Relaxed structures from a DFT study of Ru(CH3C(CH)C(CH2)CH3) adsorbed on Ru(0001)

They can include metastable forms and reference structures, such as a clean host or a free molecule. Learned potentials proposed many of the starting structures, and made any amorphous part.

A slab (C6H9Ru65), relaxed in rev-vdW-DF2 with the first 32 atoms held:
80
Lattice="10.8425 0 0 -5.4212 9.3898 0 0 0 25" pbc="T T F"
Ru 0 1.565 6
Ru 2.711 1.565 6
Ru 5.421 1.565 6
Ru 8.132 1.565 6
Ru -1.355 3.912 6
Ru 1.355 3.912 6
Ru 4.066 3.912 6
Ru 6.777 3.912 6
Ru -2.711 6.26 6
Ru 0 6.26 6
Ru 2.711 6.26 6
Ru 5.421 6.26 6
Ru -4.066 8.607 6
Ru -1.355 8.607 6
Ru 1.355 8.607 6
Ru 4.066 8.607 6
Ru 1.355 0.783 8.138
Ru 4.066 0.783 8.138
Ru 6.777 0.783 8.138
Ru 9.487 0.783 8.138
Ru 0 3.13 8.138
Ru 2.711 3.13 8.138
Ru 5.421 3.13 8.138
Ru 8.132 3.13 8.138
Ru -1.355 5.477 8.138
Ru 1.355 5.477 8.138
Ru 4.066 5.477 8.138
Ru 6.777 5.477 8.138
Ru -2.711 7.825 8.138
Ru 0 7.825 8.138
Ru 2.711 7.825 8.138
Ru 5.421 7.825 8.138
Ru 4.081 3.914 10.232
Ru -0.001 1.56 10.275
Ru 2.724 1.566 10.263
Ru 5.42 1.566 10.272
Ru 8.141 1.559 10.268
Ru -1.364 3.907 10.255
Ru 1.363 3.906 10.262
Ru 6.782 3.905 10.271
Ru -2.707 6.268 10.259
Ru 0.007 6.25 10.283
Ru 2.724 6.258 10.255
Ru 5.421 6.256 10.268
Ru -4.069 8.597 10.277
Ru -1.347 8.597 10.278
Ru 1.362 8.598 10.261
Ru 4.08 8.611 10.276
Ru 4.101 0.764 12.334
Ru 6.771 0.769 12.331
Ru 9.447 0.764 12.334
Ru 5.412 3.127 12.326
Ru 8.099 3.112 12.337
Ru 4.038 5.468 12.324
Ru 6.778 5.474 12.332
Ru -2.709 7.824 12.341
Ru 2.724 7.835 12.332
Ru 5.414 7.794 12.333
Ru 1.37 0.768 12.356
Ru -0.014 3.118 12.414
Ru 2.686 3.109 12.403
Ru -1.507 5.407 12.375
Ru 1.479 5.448 12.358
Ru 0.011 7.939 12.389
C 1.443 2.434 13.886
Ru -0.119 6.072 14.099
H 1.486 1.295 14.19
C 0.497 3.095 14.736
H 2.927 4.452 14.965
H -0.574 1.237 15.082
C 0.775 4.446 15.325
C -0.498 2.249 15.51
H -1.506 2.689 15.49
C 2.205 4.713 15.752
C -0.26 5.162 16.009
H 2.355 5.767 16.029
H -1.268 4.751 16.109
H -0.189 2.171 16.569
H 2.436 4.089 16.636
H 0.032 5.863 16.799

A slab (C6H9Ru65), relaxed in rev-vdW-DF2 with the first 32 atoms held:
80
Lattice="10.8425 0 0 -5.4212 9.3898 0 0 0 25" pbc="T T F"
Ru 0 1.565 6
Ru 2.711 1.565 6
Ru 5.421 1.565 6
Ru 8.132 1.565 6
Ru -1.355 3.912 6
Ru 1.355 3.912 6
Ru 4.066 3.912 6
Ru 6.777 3.912 6
Ru -2.711 6.26 6
Ru 0 6.26 6
Ru 2.711 6.26 6
Ru 5.421 6.26 6
Ru -4.066 8.607 6
Ru -1.355 8.607 6
Ru 1.355 8.607 6
Ru 4.066 8.607 6
Ru 1.355 0.783 8.138
Ru 4.066 0.783 8.138
Ru 6.777 0.783 8.138
Ru 9.487 0.783 8.138
Ru 0 3.13 8.138
Ru 2.711 3.13 8.138
Ru 5.421 3.13 8.138
Ru 8.132 3.13 8.138
Ru -1.355 5.477 8.138
Ru 1.355 5.477 8.138
Ru 4.066 5.477 8.138
Ru 6.777 5.477 8.138
Ru -2.711 7.825 8.138
Ru 0 7.825 8.138
Ru 2.711 7.825 8.138
Ru 5.421 7.825 8.138
Ru -1.354 3.922 10.249
Ru 2.72 6.245 10.248
Ru 0.008 1.569 10.279
Ru 2.713 1.554 10.267
Ru 5.427 1.563 10.27
Ru 8.137 1.567 10.264
Ru 1.36 3.909 10.272
Ru 4.074 3.925 10.258
Ru 6.782 3.911 10.268
Ru -2.706 6.26 10.273
Ru 0.02 6.256 10.278
Ru 5.429 6.264 10.264
Ru -4.057 8.605 10.274
Ru -1.351 8.602 10.27
Ru 1.363 8.612 10.277
Ru 4.071 8.605 10.275
Ru 4.075 0.775 12.331
Ru 6.776 0.793 12.329
Ru 9.485 0.785 12.334
Ru 5.41 3.135 12.328
Ru 8.148 3.135 12.333
Ru -1.356 5.488 12.329
Ru 6.762 5.472 12.329
Ru -2.705 7.821 12.331
Ru -0.017 7.83 12.329
Ru 5.462 7.85 12.327
Ru 1.339 0.786 12.364
Ru -0.106 3.076 12.374
Ru 2.806 3.056 12.392
Ru 1.33 5.505 12.409
Ru 4.113 5.489 12.416
Ru 2.697 7.843 12.369
C 2.757 6.203 13.82
H 2.849 7.368 14.136
Ru 1.469 3.56 14.225
H 4.836 4.87 14.882
C 2.165 5.524 15.005
H 0.391 6.786 15.049
H 4.644 3.221 15.538
C 4.356 4.275 15.674
C 2.867 4.455 15.702
C 1.102 6.319 15.748
C 2.057 3.46 16.312
H 1.597 7.122 16.325
H 0.529 5.706 16.455
H 4.763 4.615 16.643
H 2.542 2.578 16.733
H 1.074 3.697 16.736

A slab (C6H9Ru65), relaxed in rev-vdW-DF2 with the first 32 atoms held:
80
Lattice="10.8425 0 0 -5.4212 9.3898 0 0 0 25" pbc="T T F"
Ru 0 1.565 6
Ru 2.711 1.565 6
Ru 5.421 1.565 6
Ru 8.132 1.565 6
Ru -1.355 3.912 6
Ru 1.355 3.912 6
Ru 4.066 3.912 6
Ru 6.777 3.912 6
Ru -2.711 6.26 6
Ru 0 6.26 6
Ru 2.711 6.26 6
Ru 5.421 6.26 6
Ru -4.066 8.607 6
Ru -1.355 8.607 6
Ru 1.355 8.607 6
Ru 4.066 8.607 6
Ru 1.355 0.783 8.138
Ru 4.066 0.783 8.138
Ru 6.777 0.783 8.138
Ru 9.487 0.783 8.138
Ru 0 3.13 8.138
Ru 2.711 3.13 8.138
Ru 5.421 3.13 8.138
Ru 8.132 3.13 8.138
Ru -1.355 5.477 8.138
Ru 1.355 5.477 8.138
Ru 4.066 5.477 8.138
Ru 6.777 5.477 8.138
Ru -2.711 7.825 8.138
Ru 0 7.825 8.138
Ru 2.711 7.825 8.138
Ru 5.421 7.825 8.138
Ru 1.36 3.911 10.242
Ru 0.004 1.574 10.275
Ru 2.72 1.575 10.27
Ru 5.422 1.56 10.264
Ru 8.144 1.57 10.277
Ru -1.35 3.905 10.278
Ru 4.061 3.918 10.268
Ru 6.791 3.908 10.279
Ru -2.707 6.262 10.275
Ru 0.006 6.264 10.273
Ru 2.717 6.257 10.267
Ru 5.431 6.259 10.27
Ru -4.055 8.613 10.266
Ru -1.345 8.586 10.251
Ru 1.363 8.61 10.256
Ru 4.079 8.603 10.265
Ru 1.317 0.781 12.334
Ru 6.821 0.774 12.326
Ru 9.489 0.779 12.326
Ru 8.165 3.14 12.334
Ru 0.006 3.151 12.327
Ru 1.364 5.471 12.33
Ru 4.07 5.516 12.329
Ru 6.785 5.488 12.335
Ru 2.723 7.828 12.334
Ru 5.427 7.82 12.336
Ru 4.075 0.874 12.377
Ru 2.761 3.115 12.408
Ru 5.418 3.123 12.352
Ru -1.353 5.475 12.357
Ru -2.8 7.768 12.378
Ru 0.11 7.765 12.389
C 3.926 2.296 13.941
Ru -1.259 8.409 14.183
H 4.83 2.923 14.286
H 1.5 1.429 14.524
H 6.431 1.409 14.698
C 3.633 1.204 14.887
C 2.186 1.059 15.317
H 1.885 0.038 15.581
C 4.666 0.54 15.665
C 6.081 1.05 15.687
H 6.777 0.273 16.03
H 2.008 1.713 16.191
C -1.058 8.695 16.324
H 6.158 1.913 16.373
H -2.053 8.481 16.724
H -0.243 8.185 16.841

A slab (C6H9Ru65), relaxed in rev-vdW-DF2 with the first 32 atoms held:
80
Lattice="10.8425 0 0 -5.4212 9.3898 0 0 0 25" pbc="T T F"
Ru 0 1.565 6
Ru 2.711 1.565 6
Ru 5.421 1.565 6
Ru 8.132 1.565 6
Ru -1.355 3.912 6
Ru 1.355 3.912 6
Ru 4.066 3.912 6
Ru 6.777 3.912 6
Ru -2.711 6.26 6
Ru 0 6.26 6
Ru 2.711 6.26 6
Ru 5.421 6.26 6
Ru -4.066 8.607 6
Ru -1.355 8.607 6
Ru 1.355 8.607 6
Ru 4.066 8.607 6
Ru 1.355 0.783 8.138
Ru 4.066 0.783 8.138
Ru 6.777 0.783 8.138
Ru 9.487 0.783 8.138
Ru 0 3.13 8.138
Ru 2.711 3.13 8.138
Ru 5.421 3.13 8.138
Ru 8.132 3.13 8.138
Ru -1.355 5.477 8.138
Ru 1.355 5.477 8.138
Ru 4.066 5.477 8.138
Ru 6.777 5.477 8.138
Ru -2.711 7.825 8.138
Ru 0 7.825 8.138
Ru 2.711 7.825 8.138
Ru 5.421 7.825 8.138
Ru -1.352 3.882 10.228
Ru 5.433 6.239 10.249
Ru 0.009 1.563 10.26
Ru 2.716 1.566 10.27
Ru 5.436 1.558 10.278
Ru 8.135 1.554 10.277
Ru 1.365 3.91 10.266
Ru 4.069 3.918 10.268
Ru 6.792 3.937 10.297
Ru -2.693 6.261 10.268
Ru 0.004 6.257 10.272
Ru 2.724 6.253 10.269
Ru -4.079 8.61 10.255
Ru -1.357 8.607 10.279
Ru 1.351 8.607 10.266
Ru 4.06 8.613 10.269
Ru 1.367 0.778 12.328
Ru 4.066 0.805 12.34
Ru 6.772 0.767 12.33
Ru 9.498 0.795 12.327
Ru 0.004 3.131 12.329
Ru 2.718 3.147 12.331
Ru 5.438 3.111 12.334
Ru 8.151 3.097 12.323
Ru -1.243 5.357 12.346
Ru 1.379 5.476 12.344
Ru 2.666 7.835 12.318
Ru 5.417 7.857 12.341
Ru 4.035 5.455 12.406
Ru -0.01 7.838 12.405
Ru -2.721 7.991 12.372
Ru 6.821 5.482 12.475
C 5.295 6.214 13.813
H 5.157 7.356 14.114
Ru -1.814 6.622 14.201
H 5.178 3.667 14.622
C 6.249 5.56 14.672
C 5.939 4.191 15.237
H -4.379 8.421 15.212
H 6.828 3.55 15.315
C -3.608 6.377 15.443
H -2.31 4.676 15.96
C -2.47 5.754 16.031
C -4.034 7.725 15.989
H 5.503 4.293 16.25
H -3.204 8.211 16.521
H 5.981 7.586 16.71
H -1.976 6.243 16.878

A slab (C6H9Ru65), relaxed in rev-vdW-DF2 with the first 32 atoms held:
80
Lattice="10.8425 0 0 -5.4212 9.3898 0 0 0 25" pbc="T T F"
Ru 0 1.565 6
Ru 2.711 1.565 6
Ru 5.421 1.565 6
Ru 8.132 1.565 6
Ru -1.355 3.912 6
Ru 1.355 3.912 6
Ru 4.066 3.912 6
Ru 6.777 3.912 6
Ru -2.711 6.26 6
Ru 0 6.26 6
Ru 2.711 6.26 6
Ru 5.421 6.26 6
Ru -4.066 8.607 6
Ru -1.355 8.607 6
Ru 1.355 8.607 6
Ru 4.066 8.607 6
Ru 1.355 0.783 8.138
Ru 4.066 0.783 8.138
Ru 6.777 0.783 8.138
Ru 9.487 0.783 8.138
Ru 0 3.13 8.138
Ru 2.711 3.13 8.138
Ru 5.421 3.13 8.138
Ru 8.132 3.13 8.138
Ru -1.355 5.477 8.138
Ru 1.355 5.477 8.138
Ru 4.066 5.477 8.138
Ru 6.777 5.477 8.138
Ru -2.711 7.825 8.138
Ru 0 7.825 8.138
Ru 2.711 7.825 8.138
Ru 5.421 7.825 8.138
Ru 4.061 3.906 10.239
Ru 0.015 1.554 10.255
Ru 2.716 1.577 10.278
Ru 5.428 1.553 10.268
Ru 8.139 1.56 10.259
Ru -1.345 3.917 10.258
Ru 1.372 3.9 10.276
Ru 6.782 3.909 10.269
Ru -2.7 6.257 10.28
Ru 0.002 6.261 10.268
Ru 2.732 6.252 10.267
Ru 5.433 6.264 10.268
Ru -4.061 8.604 10.279
Ru -1.349 8.604 10.271
Ru 1.364 8.604 10.272
Ru 4.072 8.598 10.262
Ru 1.36 0.783 12.346
Ru 4.056 0.758 12.331
Ru 6.783 0.772 12.323
Ru 9.487 0.776 12.329
Ru 8.143 3.131 12.321
Ru -1.349 5.465 12.348
Ru 6.818 5.494 12.323
Ru -2.708 7.836 12.329
Ru 0.013 7.828 12.327
Ru 2.699 7.831 12.336
Ru 5.425 7.841 12.331
Ru -0.142 3.04 12.357
Ru 5.461 3.114 12.351
Ru 4.099 5.532 12.418
Ru 1.343 5.601 12.374
Ru 2.745 3.085 12.514
C 4.136 3.908 13.8
H 5.109 3.275 14.138
Ru 1.202 3.981 14.172
C 3.984 5.059 14.646
H 2.475 7.391 14.859
H 6.122 5.289 14.965
C 2.663 5.274 15.319
C 5.169 5.584 15.438
H 5.157 6.682 15.501
C 2.292 6.687 15.692
H 1.232 6.766 15.973
C 2.12 4.193 16.076
H 2.704 3.277 16.219
H 5.15 5.182 16.468
H 2.899 7.026 16.551
H 1.393 4.416 16.867
